Relaxed structures: P-1 Ca2V2O7(101) on Pna21 ZnSiN2(010)

1 cell of Ca2V2O7(101) on 2 of ZnSiN2(010), with [10-1] along [101]; the film is strained by +4.8% and +0.3% in the plane and −1.0% along its normal. The learned potential PET-MAD placed the film on the substrate, for up to three pairs of terminations. DFT then relaxed up to 6 Å on each side of the interface, with the rest of the substrate held and the rest of the film rigid, and the same atoms of each slab alone.

The strained slab of P-1 Ca2V2O7(101) alone (16 Ca, 56 O and 16 V atoms), relaxed in r2SCAN+rVV10:
88
Lattice="5.0186 5.2289 0 -5.0186 5.2289 0 0 0 38.4" pbc="T T F"
O 1.371 2.933 7.427
Ca -0.213 4.493 8.025
O -2.183 5.8 8.366
V -2.573 7.493 8.531
O -1.231 8.414 8.745
O 0.965 5.741 9.364
O -1.119 3.081 9.541
O 1.644 2.572 10.167
O -0.137 0.503 10.29
Ca -2.901 4.531 10.264
V -0.054 2.164 10.525
V 0.633 6.273 10.908
Ca 3.605 3.929 11.05
O 0.777 7.965 11.001
O -1.026 5.843 11.311
O 1.783 5.474 11.966
O -0.374 2.577 12.128
O -2.977 4.825 12.502
O -2.185 7.811 12.81
O 4.439 4.925 13.101
V -1.873 6.191 13.118
Ca 2.997 6.872 13.484
Ca 0.968 3.88 13.582
V -4.171 4.652 13.918
O -0.441 5.869 13.921
O 1.209 8.279 14.275
O -3.089 6.025 14.506
O -0.702 2.928 14.972
O 2.161 5.3 15.068
O -0.072 10.313 15.709
Ca 0.384 6.818 15.915
O -1.722 8.111 15.985
V 3.341 4.564 16.137
V -1.132 3.373 16.566
O -1.085 5.055 16.718
Ca -3.199 6.347 16.785
O -2.741 2.859 16.992
O 0.046 2.635 17.636
O 2.91 5.009 17.732
O 0.277 7.145 18.191
O -4.008 4.893 18.43
O -2.371 7.294 18.779
V 1.361 8.515 18.781
Ca 1.242 4.053 19.123
Ca -0.815 1.025 19.265
O -2.224 3.014 19.603
V -0.936 7.026 19.6
O -0.574 5.424 19.957
O 0.146 8.399 20.189
O 2.534 5.302 20.654
O 0.378 2.445 20.751
O -1.855 7.458 21.392
Ca -1.399 3.963 21.598
O -3.505 5.256 21.668
V 1.558 1.709 21.82
V 2.104 5.747 22.249
O 2.15 7.429 22.4
Ca 0.037 8.721 22.467
O 0.495 5.233 22.674
O 3.281 5.009 23.318
O 1.127 2.154 23.414
O -1.506 4.29 23.874
O -0.772 7.267 24.112
O -4.154 4.44 24.462
V -0.422 5.661 24.464
Ca -0.541 1.198 24.805
Ca 2.421 3.399 24.947
V -2.722 4.123 25.265
O 1.002 5.381 25.285
O 2.607 7.736 25.586
O -1.618 5.49 25.879
O 0.782 2.49 26.274
O 3.647 4.826 26.426
O -3.579 4.468 27.078
Ca 1.833 6.369 27.353
O -0.349 7.563 27.372
V -0.218 9.252 27.477
V 0.463 2.911 27.876
O 0.526 4.572 28.097
Ca -1.712 5.771 28.123
O -1.224 2.479 28.244
O 1.559 2.022 28.846
O -0.582 9.761 29.018
O 1.647 7.115 29.663
V -2.037 2.82 29.871
O -2.443 4.51 30.026
Ca -4.42 5.821 30.309
O -0.959 2.161 30.976

The interface (16 Ca, 48 N, 56 O, 24 Si, 16 V and 24 Zn atoms), relaxed in r2SCAN+rVV10:
184
Lattice="5.0186 5.2289 0 -5.0186 5.2289 0 0 0 56" pbc="T T F"
N -1.998 2.119 7.024
N -1.998 7.348 7.024
Zn -0.121 2.077 7.317
Zn -0.121 7.306 7.317
N -4.219 5.558 7.423
N 0.799 5.558 7.423
Si -2.594 5.904 7.531
Si 2.425 5.904 7.531
N -1.724 4.924 8.615
N 3.295 4.924 8.615
Zn -2.519 3.094 8.707
Zn 2.499 3.094 8.707
Si 0.018 4.845 8.779
Si 0.018 10.074 8.779
N 0.479 3.181 8.954
N 0.479 8.41 8.954
N 0.472 0.561 10.195
N 0.472 5.79 10.195
Si -0.008 2.239 10.352
Zn -2.51 5.676 10.395
Zn 2.509 5.676 10.395
Si -0.008 7.468 10.352
N -1.747 2.33 10.499
N -1.747 7.559 10.499
N 0.766 2.91 11.75
N 0.766 8.138 11.75
Si -2.514 2.994 11.904
Si 2.505 2.994 11.904
Zn 0 4.793 11.911
Zn 0 10.021 11.911
N -2.033 4.665 12.075
N 2.985 4.665 12.075
N -2.033 7.28 13.3
N 2.985 7.28 13.3
Zn 0 2.178 13.472
Si -2.513 5.609 13.468
Si 2.506 5.609 13.468
Zn 0 7.407 13.472
N -4.248 5.52 13.631
N 0.771 5.52 13.631
N -1.739 4.938 14.866
N 3.28 4.938 14.866
Zn -2.509 3.051 15.026
Zn 2.51 3.051 15.026
Si -0.003 4.849 15.03
Si -0.003 10.078 15.03
N 0.476 3.178 15.197
N 0.476 8.407 15.197
N 0.476 0.563 16.422
N 0.476 5.792 16.422
Si -0.003 2.235 16.59
Zn -2.509 5.665 16.594
Zn 2.51 5.665 16.594
Si -0.003 7.463 16.59
N -1.739 2.323 16.754
N -1.739 7.552 16.754
N 0.771 2.906 17.988
N 0.771 8.134 17.988
Zn 0 4.792 18.148
Zn 0 10.021 18.148
Si -2.513 2.994 18.152
Si 2.506 2.994 18.152
N -2.033 4.665 18.319
N 2.985 4.665 18.319
N -2.03 7.277 19.544
N 2.984 7.288 19.559
Zn -0.004 2.179 19.715
Si -2.516 5.605 19.711
Si 2.508 5.613 19.713
Zn 0.006 7.411 19.711
N -4.252 5.527 19.868
N 0.77 5.518 19.861
N -1.744 4.935 21.112
N 3.278 4.941 21.111
Zn 2.506 3.059 21.231
Zn -2.505 3.049 21.314
Si -0.007 4.855 21.255
Si -0.001 10.084 21.272
N 0.463 3.178 21.449
N 0.473 8.408 21.414
N 0.5 5.821 22.626
N 0.486 0.563 22.665
Zn -2.543 5.709 22.837
Si 0.026 7.489 22.843
Si 0.01 2.217 22.856
Zn 2.531 5.704 22.873
N -1.727 7.544 23.013
N -1.709 2.293 23.114
Si 2.448 3.297 24.119
N 0.798 2.956 24.225
Zn -0.004 4.788 24.228
N 0.792 8.154 24.188
Si -2.567 3.082 24.404
N -1.928 4.697 24.421
Zn -0.089 9.911 24.425
N 2.999 4.766 24.587
O -3.958 5.645 25.72
O -2.253 2.945 26.076
V -2.448 5.042 26.215
Ca -0.144 2.107 26.349
O -1.341 6.158 26.647
O 1.325 3.274 27.429
O 4.133 5.719 27.774
O -3.076 4.772 28.058
Ca 2.177 7.203 28.263
O -0.067 8.261 28.303
V 0.221 9.902 28.549
V 0.897 3.715 28.974
O 0.908 5.417 29.048
Ca -1.29 6.5 29.054
O -0.751 3.196 29.247
O 2.035 2.88 30.024
O 0.069 10.266 30.195
O 2.323 7.398 30.507
O -1.926 5.147 30.813
V -1.619 3.531 31.134
O -0.318 7.477 31.117
Ca 3.315 4.218 31.5
Ca -3.787 6.456 31.591
O -0.178 3.216 31.93
V 1.111 7.228 31.927
O 1.473 5.626 32.284
O -2.826 3.373 32.516
O 4.58 5.504 32.981
O 2.425 2.647 33.078
O 0.192 7.66 33.719
Ca 0.648 4.165 33.925
O -1.459 5.458 33.995
V -1.414 7.14 34.146
V 4.15 5.949 34.576
O -0.822 2.402 34.727
Ca -2.935 3.694 34.794
O 2.541 5.435 35.001
O -4.709 5.211 35.645
O -1.845 7.585 35.741
O 0.541 4.492 36.201
O 1.274 7.469 36.439
O -2.107 4.642 36.789
V 1.625 5.862 36.791
Ca -3.513 6.629 37.132
Ca -0.552 8.83 37.274
V -0.672 4.373 37.61
O 3.058 5.59 37.613
O -0.31 2.771 37.967
O 0.41 5.747 38.199
O -2.221 7.878 38.664
O -4.377 5.021 38.761
O -1.591 4.806 39.401
Ca -1.135 1.31 39.607
O 1.777 7.832 39.678
V -3.197 4.285 39.829
V 2.367 3.094 40.258
O 2.414 4.776 40.41
Ca 0.301 6.068 40.477
O 0.758 2.58 40.684
O -1.474 7.585 41.328
O -3.628 4.73 41.424
O -1.242 1.637 41.883
O -0.509 4.614 42.122
V -0.158 3.008 42.474
O 1.128 7.016 42.472
Ca -0.277 9.003 42.815
Ca -2.335 5.975 42.957
O 1.265 2.728 43.294
V 2.56 6.699 43.275
O 2.871 5.083 43.596
O -1.354 2.837 43.889
O -3.973 5.066 44.284
O -1.108 7.402 44.435
O 1.703 7.044 45.088
Ca 2.097 3.716 45.363
O -0.085 4.91 45.382
V 0.045 6.599 45.487
V -4.292 5.487 45.885
O 0.79 1.919 46.107
Ca -1.448 3.118 46.133
O 4.059 5.055 46.253
O -3.196 4.599 46.856
O -0.318 7.108 47.028
O 1.911 4.462 47.673
V 3.246 5.396 47.881
O 2.839 7.086 48.035
Ca 0.862 8.397 48.318
O 4.323 4.737 48.986
